Relaxed surfaces of Ni2GeSi (P21/m)

Miller indices refer to the conventional cell with roughly a = 5.3 Å, b = 3.4 Å, c = 5.8 Å, beta = 90.1°. A slab's termination, or an adsorbate's site, needn't be the most stable one. Unless it was free, the lattice is the bulk crystal's, which may come from another functional.

A (011) slab with Cl added as an adsorbate (1 Cl, 12 Ge, 24 Ni and 12 Si atoms), relaxed in r2SCAN with the first 24 atoms held:
49
Lattice="5.2066 6.6446 0 -5.2216 6.6446 0 0 0 21.7698" pbc="T T F"
Ge 1.706 3.954 5.724
Ge 1.699 10.599 5.724
Si -4.283 7.281 6.027
Si 0.931 7.281 6.027
Ni 0.049 5.326 6.723
Ni -2.602 8.591 6.706
Ni 2.612 8.591 6.706
Ni 0.041 11.971 6.723
Ni 0.065 2.572 6.87
Ni 0.058 9.216 6.87
Ni -2.683 5.981 6.958
Ni 2.531 5.981 6.958
Ge -1.632 3.984 7.613
Si -0.978 7.276 7.622
Si 4.237 7.276 7.622
Ge -1.64 10.628 7.613
Ge 1.587 2.482 8.705
Si -4.229 5.79 8.714
Si 0.985 5.79 8.714
Ge 1.58 9.126 8.705
Ni -2.566 7.113 9.443
Ni 2.648 7.113 9.443
Ni -0.026 3.912 9.546
Ni -0.034 10.557 9.546
Ni 0.017 1.01 9.722
Ni 0.015 7.65 9.727
Ni -2.663 4.45 9.826
Ni 2.55 4.452 9.813
Si 4.209 5.778 10.537
Ge -1.599 2.441 10.558
Si -1.001 5.773 10.555
Ge -1.601 9.085 10.558
Si 0.988 4.298 11.656
Ge -3.584 7.581 11.655
Ge 1.624 7.564 11.658
Si 0.935 10.928 11.67
Ni -2.551 5.576 12.31
Ni 2.703 5.581 12.346
Ni -0.063 2.353 12.369
Ni -0.078 8.984 12.377
Ni -0.064 6.232 12.547
Ni -0.071 12.876 12.507
Ni -2.621 9.612 12.562
Ni 2.577 9.612 12.556
Si -0.948 4.278 13.22
Si -0.955 10.9 13.359
Ge -1.714 7.617 13.53
Ge 3.502 7.606 13.514
Cl -0.448 10.98 15.369

A (011) slab with Cl added as an adsorbate (1 Cl, 12 Ge, 24 Ni and 12 Si atoms), relaxed in r2SCAN with the first 24 atoms held:
49
Lattice="5.2066 6.6446 0 -5.2216 6.6446 0 0 0 21.7698" pbc="T T F"
Ge 1.706 3.954 5.724
Ge 1.699 10.599 5.724
Si -4.283 7.281 6.027
Si 0.931 7.281 6.027
Ni 0.049 5.326 6.723
Ni -2.602 8.591 6.706
Ni 2.612 8.591 6.706
Ni 0.041 11.971 6.723
Ni 0.065 2.572 6.87
Ni 0.058 9.216 6.87
Ni -2.683 5.981 6.958
Ni 2.531 5.981 6.958
Ge -1.632 3.984 7.613
Si -0.978 7.276 7.622
Si 4.237 7.276 7.622
Ge -1.64 10.628 7.613
Ge 1.587 2.482 8.705
Si -4.229 5.79 8.714
Si 0.985 5.79 8.714
Ge 1.58 9.126 8.705
Ni -2.566 7.113 9.443
Ni 2.648 7.113 9.443
Ni -0.026 3.912 9.546
Ni -0.034 10.557 9.546
Ni 0.019 1.004 9.74
Ni 0.006 7.652 9.722
Ni 2.543 4.445 9.84
Ni -2.662 4.451 9.821
Ge -1.59 2.449 10.547
Si 4.218 5.763 10.55
Si -1.006 5.779 10.561
Ge -1.601 9.083 10.571
Si 0.951 10.92 11.644
Si 0.948 4.294 11.66
Ge -3.612 7.587 11.658
Ge 1.609 7.574 11.661
Ni -2.562 5.584 12.316
Ni 2.674 5.58 12.33
Ni -0.082 8.98 12.4
Ni -0.082 2.369 12.455
Ni -0.076 6.245 12.553
Ni -2.646 9.622 12.564
Ni 2.592 9.615 12.551
Ni -0.05 12.841 12.553
Si -0.949 10.905 13.247
Si -0.958 4.302 13.255
Ge 3.543 7.572 13.484
Ge -1.733 7.617 13.552
Cl 2.862 7.594 15.552

A (011) slab with OH added as an adsorbate (12 Ge, 1 H, 24 Ni, 1 O and 12 Si atoms), relaxed in r2SCAN with the first 24 atoms held:
50
Lattice="5.2066 6.6446 0 -5.2216 6.6446 0 0 0 21.7698" pbc="T T F"
Ge 1.706 3.954 5.724
Ge 1.699 10.599 5.724
Si -4.283 7.281 6.027
Si 0.931 7.281 6.027
Ni 0.049 5.326 6.723
Ni -2.602 8.591 6.706
Ni 2.612 8.591 6.706
Ni 0.041 11.971 6.723
Ni 0.065 2.572 6.87
Ni 0.058 9.216 6.87
Ni -2.683 5.981 6.958
Ni 2.531 5.981 6.958
Ge -1.632 3.984 7.613
Si -0.978 7.276 7.622
Si 4.237 7.276 7.622
Ge -1.64 10.628 7.613
Ge 1.587 2.482 8.705
Si -4.229 5.79 8.714
Si 0.985 5.79 8.714
Ge 1.58 9.126 8.705
Ni -2.566 7.113 9.443
Ni 2.648 7.113 9.443
Ni -0.026 3.912 9.546
Ni -0.034 10.557 9.546
Ni 0.025 1.004 9.728
Ni 0.007 7.657 9.72
Ni -2.665 4.451 9.816
Ni 2.55 4.451 9.826
Si -1.006 5.778 10.535
Ge -1.59 2.44 10.556
Si 4.212 5.774 10.556
Ge -1.608 9.089 10.561
Si 0.941 4.293 11.669
Ge -3.589 7.568 11.659
Ge 1.629 7.591 11.655
Si 0.979 10.951 11.658
Ni 2.662 5.585 12.311
Ni -0.066 2.35 12.376
Ni -2.507 5.585 12.353
Ni -0.073 9.007 12.368
Ni -0.064 6.244 12.494
Ni -0.07 12.882 12.545
Ni -2.642 9.619 12.564
Ni 2.594 9.622 12.554
Si -0.957 10.93 13.224
Si -0.95 4.262 13.378
Ge -1.709 7.609 13.511
Ge 3.504 7.626 13.522
O -0.57 4.389 14.974
H 0.038 3.739 15.338

A (001) slab with Cl added as an adsorbate (1 Cl, 8 Ge, 16 Ni and 8 Si atoms), relaxed in r2SCAN with the first 16 atoms held:
33
Lattice="3.3816 5.2141 0 -3.3816 5.2141 0 0 0 24.4124" pbc="T T F"
Ge 0.845 3.552 5.805
Ge 0.845 8.766 5.805
Ni -0.845 5.135 6.506
Ni 2.536 5.135 6.506
Ni -0.845 2.548 7.095
Ni -0.845 7.762 7.095
Si -2.536 6.186 7.577
Si 0.845 6.186 7.577
Si -0.845 4.237 8.574
Si 2.536 4.237 8.574
Ni 0.845 2.654 9.14
Ni 0.845 7.868 9.14
Ni -2.536 5.219 9.798
Ni 0.845 5.219 9.798
Ge -0.845 1.62 10.45
Ge -0.845 6.834 10.45
Ge 0.851 3.587 11.462
Ge 0.84 8.801 11.462
Ni -0.845 5.22 12.135
Ni 2.536 5.197 12.139
Ni -0.845 2.521 12.756
Ni -0.845 7.803 12.789
Si -2.547 6.194 13.345
Si 0.856 6.194 13.345
Si -0.845 4.216 14.247
Si 2.536 4.214 14.459
Ni 0.743 2.652 14.859
Ni 0.948 7.866 14.859
Ni -2.383 5.304 15.431
Ni 0.692 5.304 15.431
Ge -0.845 1.385 16.082
Ge -0.845 7.038 16.143
Cl -0.845 7.47 18.28

A (001) slab with Cl added as an adsorbate (1 Cl, 8 Ge, 16 Ni and 8 Si atoms), relaxed in r2SCAN with the first 16 atoms held:
33
Lattice="3.3816 5.2141 0 -3.3816 5.2141 0 0 0 24.4124" pbc="T T F"
Ge 0.845 3.552 5.805
Ge 0.845 8.766 5.805
Ni -0.845 5.135 6.506
Ni 2.536 5.135 6.506
Ni -0.845 2.548 7.095
Ni -0.845 7.762 7.095
Si -2.536 6.186 7.577
Si 0.845 6.186 7.577
Si -0.845 4.237 8.574
Si 2.536 4.237 8.574
Ni 0.845 2.654 9.14
Ni 0.845 7.868 9.14
Ni -2.536 5.219 9.798
Ni 0.845 5.219 9.798
Ge -0.845 1.62 10.45
Ge -0.845 6.834 10.45
Ge 0.835 3.584 11.467
Ge 0.856 8.798 11.467
Ni -0.845 5.203 12.131
Ni 2.536 5.221 12.112
Ni -0.845 2.518 12.788
Ni -0.845 7.768 12.762
Si -2.503 6.175 13.405
Si 0.812 6.175 13.405
Si 2.536 4.338 14.198
Si -0.845 4.19 14.313
Ni 0.952 2.704 14.822
Ni 0.739 7.918 14.822
Ni -2.56 5.193 15.509
Ni 0.869 5.193 15.509
Ge -0.845 1.692 15.873
Ge -0.845 8.604 16.528
Cl -0.845 5.275 17.139

A (001) slab (8 Ge, 16 Ni and 8 Si atoms), relaxed in r2SCAN with the first 16 atoms held:
32
Lattice="3.3816 5.2141 0 -3.3816 5.2141 0 0 0 24.4124" pbc="T T F"
Ge 0.845 3.552 5.805
Ge 0.845 8.766 5.805
Ni -0.845 5.135 6.506
Ni 2.536 5.135 6.506
Ni -0.845 2.548 7.095
Ni -0.845 7.762 7.095
Si -2.536 6.186 7.577
Si 0.845 6.186 7.577
Si -0.845 4.237 8.574
Si 2.536 4.237 8.574
Ni 0.845 2.654 9.14
Ni 0.845 7.868 9.14
Ni -2.536 5.219 9.798
Ni 0.845 5.219 9.798
Ge -0.845 1.62 10.45
Ge -0.845 6.834 10.45
Ge 0.825 3.587 11.468
Ge 0.866 8.801 11.468
Ni 2.536 5.236 12.089
Ni -0.845 5.201 12.164
Ni -0.845 7.714 12.736
Ni -0.845 2.581 12.861
Si -2.526 6.194 13.386
Si 0.835 6.194 13.386
Si 2.536 4.239 14.108
Si -0.845 4.281 14.445
Ni 0.956 2.681 14.878
Ni 0.734 7.895 14.878
Ni -2.741 5.198 15.437
Ni 1.05 5.198 15.437
Ge -0.845 1.763 15.969
Ge -0.845 8.661 16.537

A (001) slab with OH added as an adsorbate (8 Ge, 1 H, 16 Ni, 1 O and 8 Si atoms), relaxed in r2SCAN with the first 16 atoms held:
34
Lattice="3.3816 5.2141 0 -3.3816 5.2141 0 0 0 24.4124" pbc="T T F"
Ge 0.845 3.552 5.805
Ge 0.845 8.766 5.805
Ni -0.845 5.135 6.506
Ni 2.536 5.135 6.506
Ni -0.845 2.548 7.095
Ni -0.845 7.762 7.095
Si -2.536 6.186 7.577
Si 0.845 6.186 7.577
Si -0.845 4.237 8.574
Si 2.536 4.237 8.574
Ni 0.845 2.654 9.14
Ni 0.845 7.868 9.14
Ni -2.536 5.219 9.798
Ni 0.845 5.219 9.798
Ge -0.845 1.62 10.45
Ge -0.845 6.834 10.45
Ge 0.853 3.587 11.462
Ge 0.839 8.802 11.462
Ni -0.842 5.221 12.134
Ni 2.534 5.198 12.14
Ni -0.846 2.52 12.753
Ni -0.844 7.802 12.794
Si -2.546 6.194 13.34
Si 0.856 6.199 13.348
Si -0.842 4.213 14.243
Si 2.537 4.212 14.464
Ni 0.738 2.648 14.856
Ni 0.957 7.866 14.873
Ni -2.375 5.302 15.427
Ni 0.69 5.302 15.431
Ge -0.837 1.365 16.089
Ge -0.851 7.042 16.15
O -0.952 7.411 17.898
H -0.089 7.622 18.271
